Relaxed surfaces of GaAl3Ni4 (Im-3m)

Miller indices refer to the conventional cell with roughly a = 5.7 Å. A slab's termination, or an adsorbate's site, needn't be the most stable one. Unless it was free, the lattice is the bulk crystal's, which may come from another functional.

A (110) slab (6 Al, 2 Ga and 8 Ni atoms), relaxed in RPBE with the first 8 atoms held:
16
Lattice="5.0631 0 0 -1.6877 4.7735 0 0 0 20.181" pbc="T T F"
Ga 0 0 5.563
Al 1.688 2.387 5.698
Ni 2.532 0 5.84
Ni -0.844 2.387 5.84
Ni 0.844 1.193 7.807
Al 3.375 1.193 7.807
Al 0 3.58 7.807
Ni 2.532 3.58 7.807
Ni 2.532 0 9.841
Ni -0.844 2.387 9.841
Al 0 0 9.871
Ga 1.688 2.387 9.861
Ni 0.844 1.193 11.828
Ni 2.532 3.58 11.828
Al 3.384 1.187 12.015
Al -0.009 3.586 12.015

A (110) slab with H added as an adsorbate (6 Al, 2 Ga, 1 H and 8 Ni atoms), relaxed in RPBE with the first 8 atoms held:
17
Lattice="5.0631 0 0 -1.6877 4.7735 0 0 0 20.181" pbc="T T F"
Ga 0 0 5.563
Al 1.688 2.387 5.698
Ni 2.532 0 5.84
Ni -0.844 2.387 5.84
Ni 0.844 1.193 7.807
Al 3.375 1.193 7.807
Al 0 3.58 7.807
Ni 2.532 3.58 7.807
Ga 1.699 2.379 9.816
Ni -0.833 2.368 9.879
Al -1.669 4.76 9.889
Ni 0.865 4.77 9.879
Ni 0.911 1.266 11.875
Ni 2.486 3.493 11.875
Al 3.473 1.125 11.984
Al -0.059 3.622 11.967
H 2 2.166 12.845

A (110) slab with H added as an adsorbate (6 Al, 2 Ga, 1 H and 8 Ni atoms), relaxed in RPBE with the first 8 atoms held:
17
Lattice="5.0631 0 0 -1.6877 4.7735 0 0 0 20.181" pbc="T T F"
Al 3.383 1.188 5.648
Al -0.008 3.586 5.648
Ni 0.842 1.191 5.841
Ni 2.533 3.583 5.841
Al 0 0 7.807
Ni 2.532 0 7.807
Ni -0.844 2.387 7.807
Ga 1.688 2.387 7.807
Al 0.019 3.567 9.833
Ni 0.881 1.174 9.856
Al 3.415 1.166 9.904
Ni 2.562 3.551 9.856
Al 1.788 2.316 11.929
Ni -0.767 2.477 11.885
Ni 0.784 4.671 11.885
Ga 4.991 0.051 12.029
H 0.412 3.288 12.853

A (110) slab with H added as an adsorbate (6 Al, 2 Ga, 1 H and 8 Ni atoms), relaxed in RPBE with the first 8 atoms held:
17
Lattice="5.0631 0 0 -1.6877 4.7735 0 0 0 20.181" pbc="T T F"
Al 3.383 1.188 5.648
Al -0.008 3.586 5.648
Ni 0.842 1.191 5.841
Ni 2.533 3.583 5.841
Al 0 0 7.807
Ni 2.532 0 7.807
Ni -0.844 2.387 7.807
Ga 1.688 2.387 7.807
Ni 0.852 1.185 9.86
Al 3.377 1.185 9.868
Al -0.002 3.588 9.868
Ni 2.524 3.588 9.86
Ni -0.844 2.387 11.805
Ni 2.532 0 11.941
Al 1.688 2.387 11.963
Ga 0 0 12.058
H 2.532 0 13.437

A (110) slab with CH3 added as an adsorbate (6 Al, 1 C, 2 Ga, 3 H and 8 Ni atoms), relaxed in RPBE with the first 8 atoms held:
20
Lattice="5.0631 0 0 -1.6877 4.7735 0 0 0 20.181" pbc="T T F"
Al 3.383 1.188 5.648
Al -0.008 3.586 5.648
Ni 0.842 1.191 5.841
Ni 2.533 3.583 5.841
Al 0 0 7.807
Ni 2.532 0 7.807
Ni -0.844 2.387 7.807
Ga 1.688 2.387 7.807
Al 3.401 1.175 9.839
Al -0.033 3.603 9.841
Ni 0.873 1.244 9.864
Ni 2.493 3.535 9.865
Ni 2.525 0.009 11.744
Ni 4.208 2.391 11.744
Ga 5.053 0.008 11.982
Al 1.678 2.393 12.334
C 1.691 2.398 14.37
H 2.679 2.703 14.743
H 1.468 1.392 14.753
H 0.937 3.097 14.759

A (110) slab with CH3 added as an adsorbate (6 Al, 1 C, 2 Ga, 3 H and 8 Ni atoms), relaxed in RPBE with the first 8 atoms held:
20
Lattice="5.0631 0 0 -1.6877 4.7735 0 0 0 20.181" pbc="T T F"
Ga 0 0 5.563
Al 1.688 2.387 5.698
Ni 2.532 0 5.84
Ni -0.844 2.387 5.84
Ni 0.844 1.193 7.807
Al 3.375 1.193 7.807
Al 0 3.58 7.807
Ni 2.532 3.58 7.807
Al 5.044 0.014 9.834
Ga 1.718 2.365 9.833
Ni -0.8 2.434 9.873
Ni 0.814 4.717 9.873
Ni 0.83 1.189 11.751
Ni 2.531 3.594 11.751
Al 3.373 1.195 11.928
Al -0.025 3.598 12.409
C 0.071 3.53 14.442
H -0.006 2.493 14.8
H 1.023 3.949 14.8
H -0.757 4.116 14.869

A (110) slab with CH3 added as an adsorbate (6 Al, 1 C, 2 Ga, 3 H and 8 Ni atoms), relaxed in RPBE with the first 8 atoms held:
20
Lattice="5.0631 0 0 -1.6877 4.7735 0 0 0 20.181" pbc="T T F"
Ga 0 0 5.563
Al 1.688 2.387 5.698
Ni 2.532 0 5.84
Ni -0.844 2.387 5.84
Ni 0.844 1.193 7.807
Al 3.375 1.193 7.807
Al 0 3.58 7.807
Ni 2.532 3.58 7.807
Ni 2.426 0.014 9.871
Al 4.96 0.02 9.858
Ga 1.652 2.446 9.853
Ni -0.856 2.47 9.861
Ni 0.723 1.221 11.73
Al 3.295 1.283 11.854
Ni 2.407 3.662 11.919
Al -0.137 3.684 12.125
C 0.958 3.435 13.909
H 2.062 3.523 14.011
H 0.681 2.47 14.353
H 0.535 4.253 14.512

A (110) slab (6 Al, 2 Ga and 8 Ni atoms), relaxed in RPBE with the first 8 atoms held:
16
Lattice="5.0631 0 0 -1.6877 4.7735 0 0 0 20.181" pbc="T T F"
Al 3.383 1.188 5.648
Al -0.008 3.586 5.648
Ni 0.842 1.191 5.841
Ni 2.533 3.583 5.841
Al 0 0 7.807
Ni 2.532 0 7.807
Ni -0.844 2.387 7.807
Ga 1.688 2.387 7.807
Ni 0.843 1.193 9.823
Ni 2.532 3.581 9.823
Al 3.386 1.186 9.886
Al -0.011 3.588 9.886
Ni 2.531 0 11.846
Ni -0.844 2.387 11.846
Al 1.687 2.387 11.95
Ga 0 0 12.103
